Relaxed surfaces of Ti5B6 (Cmmm)

Miller indices refer to the conventional cell with roughly a = 3.0 Å, b = 22.1 Å, c = 3.2 Å. A slab's termination, or an adsorbate's site, needn't be the most stable one. Unless it was free, the lattice is the bulk crystal's, which may come from another functional.

A (010) slab (6 B and 5 Ti atoms), relaxed in PBEsol with the first 3 atoms held:
11
Lattice="3.0244 0 0 0 3.2367 0 0 0 23.9668" pbc="T T F"
B 0 1.618 10.756
B 1.512 1.618 11.684
Ti 0 0 12.405
Ti 0 0 7.403
B 1.512 1.618 8.103
B 0 1.618 8.998
Ti 1.512 0 9.867
Ti 1.512 1.618 14.178
B 0 0 14.9
B 1.512 0 15.85
Ti 0 1.618 16.541
